Relaxed crystal structures

Hf2ON2 (P3m1), relaxed in HSE06:
{"group": "P3m1", "cell": {"a": 3.418, "c": 5.706}, "sites": [["Hf", "1b", "1/3", "2/3", 0.255], ["Hf", "1c", "2/3", "1/3", 0.7624], ["O", "1b", "1/3", "2/3", 0.6512], ["N", "1c", "2/3", "1/3", 0.3725], ["N", "1a", 0, 0, 0.9858]]}
